Relaxed structures from a DFT study of Sn on Se's site in free-standing monolayer 2H-WSe2

They can include metastable forms and reference structures, such as a clean host or a free molecule. Learned potentials proposed many of the starting structures, and made any amorphous part.

A slab (Se71SnW36, charge -1, net moment 1 μB), relaxed in r2SCAN+rVV10:
108
Lattice="19.7951 0 0 -9.8975 17.143 0 0 0 19" pbc="T T F"
Se -0.001 1.89 7.565
Se 3.277 1.903 7.599
Se 6.59 1.905 7.613
Se 9.898 1.905 7.62
Se 13.206 1.905 7.613
Se 16.518 1.905 7.6
Se -1.65 4.779 7.57
Se 1.648 4.776 7.571
Se 4.944 4.756 7.606
Se 8.245 4.755 7.618
Se 11.549 4.755 7.617
Se 14.85 4.757 7.605
Se -3.299 7.625 7.597
Se 0.001 7.636 7.587
Se 3.3 7.624 7.598
Se 6.596 7.612 7.61
Se 9.897 7.61 7.613
Se 13.199 7.613 7.608
Se -4.946 10.475 7.603
Se -1.648 10.487 7.599
Se 1.651 10.487 7.6
Se 4.947 10.475 7.605
Se 8.245 10.467 7.605
Se 11.55 10.467 7.604
Se -6.591 13.326 7.597
Se -3.296 13.338 7.604
Se 0.001 13.342 7.608
Se 3.298 13.338 7.606
Se 6.594 13.327 7.599
Se 9.898 13.32 7.591
Se -8.237 16.174 7.577
Se -4.95 16.193 7.603
Se -1.649 16.196 7.614
Se 1.652 16.196 7.614
Se 4.954 16.194 7.606
Se 8.242 16.177 7.581
W -1.581 2.889 9.229
W 1.579 2.881 9.229
W -0.002 5.724 9.244
W 11.548 14.277 9.25
W -9.89 17.134 9.232
W 6.593 -0.001 9.275
W 9.899 0 9.281
W 13.205 0 9.276
W 4.93 2.854 9.267
W 8.241 2.852 9.283
W 11.555 2.852 9.283
W 14.865 2.855 9.266
W -3.288 5.718 9.256
W 3.287 5.716 9.257
W 6.59 5.71 9.275
W 9.897 5.708 9.281
W 13.204 5.711 9.274
W -4.945 8.572 9.268
W -1.648 8.581 9.258
W 1.649 8.58 9.259
W 4.945 8.571 9.269
W 8.246 8.566 9.273
W 11.549 8.566 9.273
W -6.596 11.426 9.266
W -3.298 11.432 9.267
W 0.001 11.435 9.267
W 3.299 11.432 9.269
W 6.597 11.426 9.268
W 9.898 11.421 9.263
W -4.948 14.285 9.265
W -1.649 14.288 9.274
W 1.652 14.289 9.275
W 4.95 14.286 9.267
W 8.25 14.278 9.251
W -6.618 17.126 9.258
W 6.621 17.13 9.26
Se 3.227 1.906 10.907
Se 6.575 1.903 10.94
Se 9.898 1.904 10.946
Se 13.221 1.904 10.94
Se 16.568 1.91 10.908
Se -1.62 4.759 10.922
Se 1.616 4.755 10.92
Se 4.927 4.757 10.93
Se 8.24 4.759 10.943
Se 11.555 4.759 10.943
Se 14.867 4.758 10.929
Se -3.289 7.617 10.925
Se 0 7.622 10.917
Se 3.289 7.616 10.927
Se 6.591 7.616 10.937
Se 9.898 7.617 10.939
Se 13.204 7.617 10.936
Se -4.946 10.477 10.931
Se -1.648 10.479 10.929
Se 1.649 10.479 10.93
Se 4.947 10.476 10.933
Se 8.248 10.475 10.932
Se 11.549 10.475 10.931
Se -6.603 13.336 10.926
Se -3.302 13.335 10.934
Se 0.001 13.335 10.937
Se 3.304 13.336 10.935
Se 6.605 13.337 10.927
Se 9.899 13.332 10.918
Se -8.266 16.191 10.922
Se -4.964 16.192 10.929
Se -1.654 16.191 10.941
Se 1.656 16.192 10.942
Se 4.967 16.194 10.93
Se 8.274 16.195 10.92
Sn -0.002 1.861 11.435

A slab (Se71SnW36, charge -1, net moment 1 μB), relaxed in r2SCAN+rVV10:
108
Lattice="19.7951 0 0 -9.8975 17.143 0 0 0 19" pbc="T T F"
Se 3.316 1.892 7.726
Se 6.604 1.9 7.72
Se 9.898 1.902 7.72
Se 13.192 1.899 7.721
Se 16.482 1.893 7.729
Se -1.647 4.78 7.728
Se 1.647 4.781 7.727
Se 4.947 4.761 7.725
Se 8.248 4.76 7.718
Se 11.548 4.76 7.718
Se 14.849 4.76 7.726
Se -3.297 7.625 7.72
Se 0.001 7.62 7.73
Se 3.299 7.626 7.72
Se 6.598 7.62 7.718
Se 9.898 7.619 7.717
Se 13.199 7.619 7.717
Se -4.946 10.477 7.719
Se -1.647 10.478 7.72
Se 1.649 10.479 7.721
Se 4.947 10.478 7.72
Se 8.247 10.478 7.718
Se 11.549 10.478 7.718
Se -6.592 13.331 7.72
Se -3.296 13.333 7.72
Se 0.001 13.333 7.721
Se 3.298 13.333 7.721
Se 6.593 13.331 7.721
Se 9.898 13.337 7.725
Se -8.229 16.185 7.728
Se -4.947 16.189 7.73
Se -1.647 16.188 7.721
Se 1.649 16.188 7.721
Se 4.949 16.19 7.732
Se 8.231 16.184 7.729
Se -0.001 1.905 7.841
W 1.718 2.894 9.406
W 4.963 2.85 9.387
W 8.251 2.855 9.384
W 11.545 2.855 9.385
W 14.832 2.85 9.388
W 18.079 2.897 9.411
W -3.3 5.729 9.387
W 0 5.726 9.403
W 3.301 5.729 9.387
W 6.602 5.716 9.383
W 9.898 5.713 9.381
W 13.194 5.716 9.383
W -4.948 8.574 9.384
W -1.651 8.58 9.388
W 1.653 8.58 9.389
W 4.949 8.575 9.385
W 8.248 8.572 9.381
W 11.549 8.572 9.381
W -6.595 11.427 9.384
W -3.296 11.43 9.385
W 0.001 11.43 9.386
W 3.298 11.43 9.386
W 6.597 11.427 9.385
W 9.898 11.426 9.383
W -8.234 14.278 9.387
W -4.942 14.279 9.388
W -1.647 14.284 9.386
W 1.649 14.284 9.387
W 4.943 14.279 9.39
W 8.237 14.277 9.388
W -6.586 17.137 9.403
W -3.29 17.14 9.388
W 0 17.139 9.386
W 3.291 17.14 9.39
W 6.589 17.137 9.405
W 9.899 17.067 9.409
Se 9.898 1.903 11.049
Se 4.954 4.765 11.046
Se 8.25 4.763 11.047
Se 11.546 4.762 11.047
Se 14.842 4.764 11.046
Se 6.601 7.62 11.047
Se 9.899 7.619 11.044
Se 13.196 7.62 11.046
Se -4.947 10.477 11.048
Se 4.949 10.477 11.049
Se 8.249 10.474 11.047
Se 11.548 10.474 11.046
Se 9.899 13.328 11.046
Se 3.326 1.9 11.074
Se 6.608 1.902 11.054
Se 13.187 1.902 11.055
Se 16.469 1.901 11.075
Se -1.66 4.788 11.075
Se 1.659 4.786 11.073
Se -3.302 7.628 11.053
Se 0.001 7.635 11.056
Se 3.303 7.628 11.054
Se -1.649 10.481 11.053
Se 1.65 10.481 11.053
Se -6.591 13.326 11.054
Se -3.294 13.33 11.052
Se 0 13.333 11.051
Se 3.295 13.331 11.054
Se 6.593 13.326 11.054
Se -8.229 16.171 11.074
Se -4.934 16.182 11.056
Se -1.645 16.187 11.053
Se 1.645 16.187 11.053
Se 4.936 16.182 11.057
Se 8.233 16.17 11.075
Sn 0.003 1.905 11.283

A slab (Se71SnW36, charge -1, net moment 1 μB), relaxed in HSE06:
108
Lattice="19.7233 0 0 -9.8616 17.0809 0 0 0 19" pbc="T T F"
Se -0.001 1.884 7.568
Se 3.265 1.896 7.597
Se 6.565 1.898 7.608
Se 9.862 1.899 7.613
Se 13.159 1.898 7.608
Se 16.458 1.898 7.598
Se 4.925 4.738 7.603
Se 8.215 4.739 7.611
Se 11.507 4.739 7.61
Se 14.796 4.74 7.602
Se -1.644 4.763 7.568
Se 1.642 4.759 7.569
Se -3.288 7.598 7.593
Se 0 7.609 7.584
Se 3.288 7.596 7.594
Se 6.572 7.585 7.604
Se 9.861 7.583 7.607
Se 13.151 7.586 7.603
Se -4.929 10.438 7.599
Se -1.643 10.449 7.594
Se 1.645 10.449 7.595
Se 4.93 10.437 7.6
Se 8.215 10.43 7.6
Se 11.507 10.43 7.6
Se -6.569 13.278 7.594
Se -3.285 13.29 7.599
Se 0.001 13.294 7.602
Se 3.287 13.29 7.6
Se 6.57 13.279 7.595
Se 9.862 13.272 7.59
Se -8.209 16.115 7.577
Se -4.935 16.135 7.601
Se -1.644 16.137 7.607
Se 1.646 16.137 7.608
Se 4.938 16.136 7.603
Se 8.212 16.118 7.58
W -1.581 2.881 9.223
W 1.579 2.874 9.222
W -3.277 5.698 9.25
W -0.002 5.706 9.238
W 8.22 14.225 9.246
W 11.506 14.224 9.245
W -9.855 17.068 9.229
W 6.569 0 9.266
W 9.862 0 9.27
W 13.156 0.001 9.267
W 4.913 2.844 9.26
W 8.211 2.843 9.272
W 11.512 2.843 9.272
W 14.81 2.846 9.259
W 3.276 5.695 9.251
W 6.567 5.69 9.266
W 9.861 5.688 9.27
W 13.155 5.691 9.265
W -4.928 8.541 9.26
W 1.643 8.549 9.252
W 4.927 8.54 9.261
W 8.216 8.535 9.264
W 11.507 8.535 9.264
W -1.643 8.55 9.251
W -6.572 11.384 9.259
W -3.286 11.391 9.259
W 0.001 11.394 9.258
W 3.287 11.391 9.26
W 6.573 11.384 9.26
W 9.862 11.379 9.257
W -4.93 14.233 9.258
W -1.644 14.237 9.264
W 1.645 14.237 9.265
W 4.932 14.234 9.26
W -6.595 17.065 9.254
W 6.597 17.069 9.255
Se 3.219 1.9 10.9
Se 6.553 1.897 10.927
Se 9.862 1.897 10.931
Se 13.171 1.898 10.927
Se 16.504 1.905 10.901
Se -1.614 4.745 10.912
Se 1.61 4.741 10.911
Se 4.911 4.74 10.919
Se 8.211 4.742 10.929
Se 11.512 4.743 10.929
Se 14.811 4.742 10.918
Se -3.278 7.591 10.915
Se 0 7.596 10.907
Se 3.277 7.589 10.916
Se 6.568 7.589 10.924
Se 9.862 7.589 10.926
Se 13.155 7.59 10.924
Se -4.928 10.439 10.92
Se -1.642 10.442 10.918
Se 1.643 10.441 10.918
Se 4.929 10.438 10.921
Se 8.217 10.436 10.921
Se 11.506 10.436 10.92
Se -6.578 13.286 10.916
Se -3.29 13.287 10.922
Se 0.001 13.287 10.924
Se 3.291 13.288 10.923
Se 6.58 13.287 10.917
Se 9.863 13.282 10.91
Se -8.236 16.129 10.915
Se -4.945 16.133 10.918
Se -1.648 16.133 10.928
Se 1.649 16.133 10.928
Se 4.948 16.135 10.919
Se 8.242 16.132 10.914
Sn -0.004 1.853 11.432

A slab (Se71SnW36, charge -2), relaxed in r2SCAN+rVV10:
108
Lattice="19.7951 0 0 -9.8975 17.143 0 0 0 19" pbc="T T F"
Se 0.001 1.904 7.635
Se 3.304 1.894 7.612
Se 6.601 1.899 7.617
Se 9.898 1.902 7.621
Se 13.196 1.899 7.617
Se 16.493 1.894 7.613
Se -1.642 4.771 7.612
Se 1.642 4.77 7.613
Se 4.946 4.759 7.616
Se 8.247 4.759 7.621
Se 11.549 4.759 7.621
Se 14.85 4.76 7.616
Se -3.295 7.623 7.617
Se 0 7.622 7.616
Se 3.296 7.623 7.617
Se 6.596 7.619 7.622
Se 9.898 7.619 7.623
Se 13.2 7.619 7.621
Se -4.946 10.478 7.621
Se -1.648 10.479 7.619
Se 1.648 10.479 7.619
Se 4.947 10.477 7.621
Se 8.246 10.478 7.621
Se 11.549 10.479 7.622
Se -6.593 13.335 7.617
Se -3.295 13.333 7.62
Se 0 13.333 7.62
Se 3.296 13.333 7.619
Se 6.593 13.334 7.617
Se 9.898 13.337 7.616
Se -8.236 16.193 7.613
Se -4.945 16.189 7.617
Se -1.647 16.187 7.62
Se 1.648 16.187 7.619
Se 4.946 16.189 7.616
Se 8.237 16.192 7.612
W -0.001 0.001 9.273
W -1.647 2.857 9.273
W 1.649 2.855 9.273
W 4.951 2.851 9.275
W 8.248 2.852 9.284
W 11.548 2.852 9.284
W 14.846 2.851 9.274
W -3.294 5.718 9.274
W 0 5.724 9.282
W 3.295 5.718 9.274
W 6.596 5.712 9.282
W 9.898 5.712 9.285
W 13.2 5.712 9.281
W -4.944 8.574 9.284
W -1.646 8.578 9.282
W 1.647 8.577 9.282
W 4.944 8.573 9.284
W 8.247 8.572 9.284
W 11.549 8.572 9.284
W -6.594 11.431 9.284
W -3.296 11.43 9.285
W 0 11.431 9.285
W 3.296 11.43 9.285
W 6.595 11.431 9.284
W 9.898 11.432 9.282
W -8.241 14.288 9.274
W -4.942 14.285 9.283
W -1.647 14.284 9.285
W 1.647 14.284 9.285
W 4.942 14.285 9.282
W 8.242 14.288 9.274
W -6.589 17.138 9.283
W -3.295 17.137 9.283
W 0 17.139 9.285
W 3.296 17.137 9.282
W 6.591 17.137 9.282
Se 3.279 1.904 10.945
Se 6.592 1.901 10.946
Se 9.898 1.902 10.948
Se 13.205 1.901 10.945
Se 16.518 1.903 10.944
Se -1.638 4.744 10.945
Se 1.638 4.743 10.944
Se 4.939 4.756 10.938
Se 8.245 4.759 10.946
Se 11.551 4.759 10.946
Se 14.857 4.756 10.938
Se -3.292 7.615 10.945
Se 0 7.62 10.947
Se 3.293 7.614 10.945
Se 6.595 7.617 10.946
Se 9.898 7.619 10.947
Se 13.201 7.617 10.946
Se -4.946 10.477 10.948
Se -1.648 10.477 10.949
Se 1.649 10.477 10.949
Se 4.947 10.477 10.948
Se 8.248 10.48 10.946
Se 11.548 10.48 10.946
Se -6.598 13.341 10.946
Se -3.297 13.334 10.949
Se 3.298 13.333 10.949
Se 6.599 13.341 10.945
Se 9.898 13.345 10.938
Se -8.258 16.21 10.944
Se -4.947 16.189 10.947
Se -1.648 16.189 10.95
Se 1.65 16.189 10.949
Se 4.948 16.19 10.947
Se 8.258 16.209 10.945
Se 0.001 13.333 10.951
Sn 0 1.904 11.388

A slab (Se71SnW36, charge -2), relaxed in HSE06:
108
Lattice="19.7233 0 0 -9.8616 17.0809 0 0 0 19" pbc="T T F"
Se 0 1.898 7.644
Se 3.293 1.887 7.618
Se 6.576 1.893 7.622
Se 9.861 1.895 7.625
Se 13.147 1.892 7.622
Se 16.431 1.886 7.618
Se 4.928 4.743 7.622
Se 8.217 4.742 7.625
Se 11.506 4.742 7.626
Se 14.796 4.742 7.622
Se -1.637 4.756 7.617
Se 1.637 4.755 7.619
Se -3.283 7.596 7.622
Se 0.001 7.594 7.623
Se 3.284 7.596 7.622
Se 6.572 7.592 7.626
Se 9.862 7.591 7.626
Se 13.152 7.591 7.625
Se -4.928 10.439 7.625
Se -1.642 10.441 7.625
Se 1.642 10.442 7.625
Se 4.929 10.44 7.626
Se 8.216 10.44 7.626
Se 11.507 10.44 7.625
Se -6.569 13.286 7.622
Se -3.284 13.285 7.624
Se 0 13.285 7.625
Se 3.284 13.285 7.625
Se 6.569 13.286 7.622
Se 9.862 13.288 7.622
Se -8.206 16.133 7.618
Se -4.929 16.131 7.623
Se -1.642 16.129 7.624
Se 1.642 16.129 7.625
Se 4.929 16.13 7.623
Se 8.206 16.132 7.617
W 1.649 2.849 9.274
W 4.933 2.841 9.276
W 8.218 2.842 9.285
W 11.505 2.842 9.285
W 14.79 2.841 9.276
W 18.075 2.851 9.274
W -3.284 5.699 9.276
W -0.001 5.703 9.285
W 3.284 5.699 9.276
W 6.573 5.692 9.282
W 9.862 5.691 9.285
W 13.151 5.692 9.282
W -4.927 8.543 9.285
W -1.641 8.547 9.284
W 1.642 8.547 9.284
W 4.927 8.543 9.285
W 8.217 8.541 9.285
W 11.507 8.541 9.285
W -6.57 11.389 9.285
W -3.284 11.389 9.286
W 0 11.39 9.287
W 3.285 11.389 9.286
W 6.571 11.389 9.285
W 9.862 11.389 9.282
W -8.211 14.234 9.276
W -4.924 14.232 9.284
W -1.641 14.233 9.286
W 1.641 14.233 9.287
W 4.925 14.232 9.284
W 8.212 14.234 9.276
W -6.566 17.077 9.285
W -3.283 17.076 9.284
W 0 17.077 9.286
W 3.283 17.075 9.284
W 6.567 17.075 9.285
W 9.86 17.075 9.274
Se 3.27 1.898 10.944
Se 6.568 1.895 10.943
Se 9.861 1.896 10.945
Se 13.155 1.894 10.943
Se 16.454 1.897 10.943
Se -1.635 4.73 10.944
Se 1.635 4.729 10.943
Se 4.922 4.74 10.935
Se 8.215 4.743 10.943
Se 11.508 4.742 10.943
Se 14.802 4.739 10.935
Se -3.281 7.588 10.943
Se 0 7.593 10.945
Se 3.282 7.588 10.944
Se 6.572 7.59 10.943
Se 9.862 7.591 10.944
Se 13.153 7.59 10.943
Se -4.929 10.439 10.945
Se -1.643 10.439 10.947
Se 1.643 10.44 10.947
Se 4.929 10.439 10.946
Se 8.218 10.442 10.943
Se 11.506 10.441 10.943
Se -6.575 13.291 10.943
Se -3.286 13.285 10.947
Se 0 13.285 10.948
Se 3.286 13.285 10.947
Se 6.575 13.291 10.943
Se 9.862 13.295 10.935
Se -8.227 16.147 10.943
Se -4.93 16.131 10.944
Se -1.643 16.131 10.947
Se 1.643 16.131 10.947
Se 4.93 16.131 10.945
Se 8.227 16.146 10.944
Sn 0 1.898 11.383

A slab (Se71SnW36, charge +1, net moment 1 μB), relaxed in HSE06:
108
Lattice="19.7233 0 0 -9.8616 17.0809 0 0 0 19" pbc="T T F"
Se -0.018 1.91 7.423
Se 3.295 1.913 7.519
Se 16.418 1.91 7.517
Se -1.662 4.752 7.518
Se -8.229 16.12 7.521
Se 6.579 1.903 7.569
Se 9.86 1.901 7.578
Se 13.141 1.902 7.567
Se 1.647 4.714 7.551
Se 4.929 4.748 7.583
Se 8.213 4.75 7.586
Se 11.494 4.75 7.579
Se 14.777 4.754 7.561
Se -3.294 7.595 7.569
Se 0.004 7.585 7.574
Se 3.29 7.576 7.592
Se 6.571 7.593 7.598
Se 9.853 7.597 7.593
Se 13.139 7.598 7.58
Se -4.935 10.438 7.579
Se -1.639 10.434 7.576
Se 1.653 10.431 7.587
Se 4.938 10.434 7.601
Se 8.216 10.441 7.598
Se 11.498 10.441 7.587
Se -6.578 13.279 7.57
Se -3.281 13.278 7.569
Se 0.01 13.279 7.579
Se 3.298 13.28 7.587
Se 6.589 13.29 7.592
Se 9.858 13.286 7.584
Se -4.917 16.124 7.552
Se -1.634 16.129 7.568
Se 1.649 16.129 7.575
Se 4.937 16.131 7.573
Se 8.246 16.145 7.552
W 0.062 0.111 9.143
W 1.585 2.737 9.143
W -1.619 2.828 9.138
W 3.27 0.011 9.185
W 6.577 0.001 9.223
W 9.865 -0.001 9.236
W 13.156 0.007 9.232
W 16.462 0.035 9.204
W 4.917 2.838 9.226
W 8.214 2.847 9.241
W 11.505 2.85 9.238
W 14.798 2.853 9.215
W -0.016 5.652 9.205
W 3.273 5.663 9.242
W 9.857 5.695 9.25
W 13.142 5.697 9.237
W 16.433 5.684 9.216
W -1.646 8.53 9.233
W 1.643 8.526 9.246
W 14.79 8.538 9.239
W -6.577 11.392 9.243
W -3.285 11.384 9.237
W 0.003 11.38 9.242
W -4.93 14.232 9.224
W -1.641 14.232 9.233
W 1.651 14.235 9.242
W 4.943 14.242 9.245
W -8.218 14.253 9.228
W 8.237 14.263 9.242
W 6.57 5.689 9.253
W 4.926 8.531 9.261
W 8.214 8.543 9.261
W 11.502 8.544 9.251
W 3.291 11.385 9.254
W 6.58 11.396 9.262
W 9.863 11.394 9.254
Se 3.239 1.868 10.862
Se 6.562 1.89 10.892
Se 9.862 1.896 10.9
Se 13.163 1.904 10.891
Se 16.479 1.913 10.862
Se 1.586 4.643 10.855
Se -1.635 4.695 10.861
Se 4.919 4.725 10.904
Se 8.215 4.738 10.912
Se 11.506 4.743 10.905
Se 14.794 4.743 10.886
Se -3.285 7.575 10.892
Se -0.007 7.554 10.884
Se 3.272 7.562 10.911
Se 6.57 7.585 10.922
Se 9.862 7.591 10.916
Se 13.15 7.591 10.906
Se -4.929 10.439 10.901
Se -1.644 10.428 10.899
Se 1.641 10.428 10.909
Se 4.931 10.438 10.92
Se 8.221 10.445 10.922
Se 11.509 10.445 10.913
Se -6.574 13.301 10.894
Se -3.288 13.287 10.893
Se 0.001 13.284 10.899
Se 3.295 13.292 10.909
Se 6.591 13.313 10.912
Se 9.872 13.307 10.905
Se -4.946 16.141 10.867
Se -1.646 16.132 10.892
Se 1.652 16.137 10.898
Se -8.217 16.194 10.861
Se 4.959 16.156 10.883
Se 8.275 16.235 10.855
Sn -0.036 1.923 11.577

A slab (Se71SnW36, net moment 2 μB), relaxed in HSE06:
108
Lattice="19.7233 0 0 -9.8616 17.0809 0 0 0 19" pbc="T T F"
Se 0 1.898 7.504
Se 3.29 1.902 7.553
Se 6.575 1.901 7.586
Se 9.861 1.9 7.593
Se 13.148 1.901 7.585
Se 16.433 1.902 7.552
Se -1.649 4.745 7.552
Se 1.649 4.745 7.553
Se 4.933 4.746 7.584
Se 8.219 4.745 7.593
Se 11.504 4.745 7.593
Se 14.79 4.746 7.584
Se -3.29 7.591 7.586
Se 0 7.592 7.581
Se 3.289 7.591 7.586
Se 6.575 7.592 7.594
Se 9.861 7.592 7.596
Se 13.148 7.592 7.593
Se -4.933 10.438 7.593
Se -1.645 10.439 7.588
Se 1.644 10.439 7.588
Se 4.932 10.437 7.593
Se 8.218 10.437 7.594
Se 11.505 10.437 7.593
Se -6.577 13.284 7.586
Se -3.288 13.284 7.588
Se 0 13.285 7.59
Se 3.287 13.284 7.588
Se 6.576 13.283 7.586
Se 9.861 13.282 7.584
Se -8.221 16.128 7.553
Se -4.931 16.132 7.581
Se -1.643 16.133 7.588
Se 1.643 16.133 7.588
Se 4.931 16.132 7.581
Se 8.221 16.127 7.553
W 0 0.044 9.183
W 3.269 0.01 9.224
W 6.571 0.002 9.245
W 13.152 0.002 9.245
W 16.454 0.01 9.223
W -1.606 2.825 9.183
W 1.606 2.825 9.183
W 4.919 2.846 9.238
W 14.803 2.846 9.238
W -3.281 5.684 9.238
W 0 5.673 9.223
W 3.281 5.685 9.238
W -1.644 8.537 9.245
W 1.644 8.537 9.245
W 0 11.386 9.25
W -8.224 14.244 9.238
W -4.934 14.236 9.245
W -1.645 14.235 9.25
W 1.645 14.235 9.25
W 4.934 14.236 9.245
W 8.223 14.244 9.238
W 9.861 0 9.251
W 8.215 2.847 9.253
W 11.508 2.847 9.253
W 6.573 5.693 9.253
W 9.861 5.693 9.257
W 13.15 5.693 9.252
W -4.929 8.538 9.253
W 4.929 8.538 9.253
W 8.217 8.541 9.257
W 11.506 8.541 9.257
W -6.576 11.39 9.253
W -3.287 11.387 9.251
W 3.287 11.387 9.251
W 6.575 11.39 9.253
W 9.862 11.389 9.253
Se 3.24 1.897 10.885
Se 6.559 1.898 10.907
Se 9.861 1.897 10.913
Se 13.163 1.898 10.907
Se 16.483 1.897 10.884
Se -1.619 4.705 10.884
Se 1.619 4.705 10.884
Se 4.92 4.739 10.905
Se 8.215 4.743 10.916
Se 11.508 4.743 10.916
Se 14.803 4.739 10.904
Se -3.28 7.579 10.907
Se 0 7.572 10.895
Se 3.28 7.579 10.907
Se 6.571 7.59 10.916
Se 9.861 7.592 10.918
Se 13.152 7.59 10.916
Se -4.93 10.439 10.913
Se -1.643 10.433 10.91
Se 1.642 10.434 10.91
Se 4.93 10.439 10.913
Se 8.218 10.442 10.916
Se 11.505 10.442 10.916
Se -6.582 13.298 10.907
Se -3.291 13.288 10.91
Se 0 13.285 10.91
Se 3.291 13.288 10.91
Se 6.581 13.298 10.907
Se 9.861 13.297 10.905
Se -4.948 16.142 10.895
Se -1.649 16.134 10.91
Se 1.648 16.134 10.91
Se 4.948 16.142 10.895
Se -8.241 16.174 10.885
Se 8.24 16.173 10.885
Sn -0.001 1.899 11.496

A slab (Se71SnW36, charge +1, net moment 1 μB), relaxed in rev-vdW-DF2:
108
Lattice="19.8263 0 0 -9.9132 17.1701 0 0 0 19" pbc="T T F"
Se -0.021 1.914 7.403
Se 3.304 1.923 7.514
Se 16.512 1.924 7.51
Se 1.653 4.736 7.541
Se -1.674 4.776 7.505
Se 14.853 4.778 7.548
Se -8.27 16.201 7.506
Se -4.946 16.209 7.542
Se 8.289 16.228 7.537
Se 6.611 1.913 7.557
Se 9.911 1.911 7.566
Se 13.211 1.912 7.555
Se 4.953 4.772 7.569
Se 8.255 4.773 7.572
Se 11.554 4.774 7.565
Se -3.313 7.637 7.553
Se 0.002 7.626 7.559
Se 3.306 7.617 7.576
Se 6.604 7.632 7.582
Se 9.904 7.635 7.577
Se 13.207 7.637 7.564
Se -4.96 10.493 7.564
Se -1.649 10.49 7.561
Se 1.66 10.487 7.573
Se 4.962 10.489 7.585
Se 8.257 10.494 7.581
Se 11.559 10.493 7.57
Se -6.61 13.346 7.554
Se -3.298 13.349 7.556
Se 0.009 13.35 7.567
Se 3.315 13.352 7.573
Se 6.622 13.359 7.576
Se 9.909 13.353 7.566
Se -1.644 16.215 7.557
Se 1.658 16.216 7.563
Se 4.966 16.219 7.562
W 3.281 0.009 9.195
W 6.609 0.001 9.232
W 9.916 0 9.244
W 13.225 0.008 9.24
W 16.553 0.039 9.211
W 0.068 0.107 9.151
W 1.571 2.749 9.155
W -1.609 2.85 9.15
W 4.94 2.852 9.234
W 8.255 2.862 9.249
W 11.566 2.865 9.246
W 14.877 2.869 9.222
W -0.022 5.683 9.21
W 3.288 5.695 9.246
W 13.21 5.728 9.242
W 16.518 5.717 9.221
W -1.656 8.577 9.238
W 14.866 8.583 9.244
W -6.612 11.449 9.247
W -3.303 11.444 9.242
W 0.002 11.44 9.248
W -8.259 14.322 9.23
W -4.958 14.305 9.231
W -1.651 14.308 9.24
W 1.66 14.311 9.249
W 8.279 14.334 9.244
W 6.603 5.719 9.258
W 9.907 5.724 9.255
W 1.65 8.572 9.25
W 4.951 8.576 9.265
W 8.256 8.586 9.264
W 11.561 8.588 9.254
W 3.307 11.446 9.259
W 6.614 11.455 9.265
W 9.914 11.45 9.256
W 4.969 14.317 9.251
Se 3.248 1.879 10.888
Se 6.594 1.9 10.92
Se 9.914 1.907 10.927
Se 13.233 1.915 10.918
Se 16.574 1.928 10.887
Se -1.645 4.727 10.889
Se 1.592 4.674 10.879
Se 4.942 4.752 10.929
Se 8.257 4.764 10.937
Se 11.566 4.769 10.931
Se 14.871 4.77 10.911
Se -3.304 7.617 10.917
Se -0.008 7.595 10.908
Se 3.288 7.604 10.936
Se 6.604 7.625 10.945
Se 9.913 7.631 10.94
Se 13.218 7.631 10.93
Se -4.956 10.493 10.926
Se -1.653 10.483 10.925
Se 1.649 10.483 10.934
Se 4.957 10.493 10.943
Se 8.264 10.499 10.945
Se 11.568 10.498 10.936
Se -6.61 13.367 10.918
Se -3.306 13.357 10.919
Se 0.001 13.354 10.925
Se 3.313 13.362 10.934
Se 6.626 13.381 10.935
Se 9.923 13.373 10.926
Se -4.974 16.224 10.895
Se -1.655 16.216 10.92
Se 1.662 16.222 10.926
Se 4.988 16.242 10.909
Se -8.262 16.266 10.89
Se 8.322 16.312 10.878
Sn -0.031 1.926 11.597
